Relaxed surfaces of SeSb2Sc6Br6 (P-31m)

Miller indices refer to the conventional cell with roughly a = 6.8 Å, c = 9.9 Å. A slab's termination, or an adsorbate's site, needn't be the most stable one. Unless it was free, the lattice is the bulk crystal's, which may come from another functional.

A (0001) slab (12 Br, 4 Sb, 12 Sc and 2 Se atoms), relaxed in r2SCAN:
30
Lattice="6.8445 0 0 -3.4223 5.9275 0 0 0 31.3385" pbc="T T F"
Br 2.301 0 7.45
Br -1.151 1.993 7.45
Br 2.272 3.934 7.45
Sc 4.68 0 9.096
Sc 1.082 1.874 9.096
Sc -2.34 4.053 9.096
Se 0 0 10.696
Sb 3.422 1.976 10.696
Sb 0 3.952 10.696
Sc 2.164 0 12.297
Sc -1.082 1.874 12.297
Sc 2.34 4.053 12.297
Br 4.543 0 13.943
Br 1.151 1.993 13.943
Br -2.272 3.934 13.943
Br 2.301 0 17.396
Br -1.151 1.993 17.396
Br 2.272 3.934 17.396
Sc 4.68 0 19.041
Sc 1.082 1.874 19.041
Sc -2.34 4.053 19.041
Se 0 0 20.642
Sb 3.422 1.976 20.642
Sb 0 3.952 20.642
Sc 2.164 0 22.243
Sc -1.082 1.874 22.243
Sc 2.34 4.053 22.243
Br 4.543 0 23.889
Br 1.151 1.993 23.889
Br -2.272 3.934 23.889
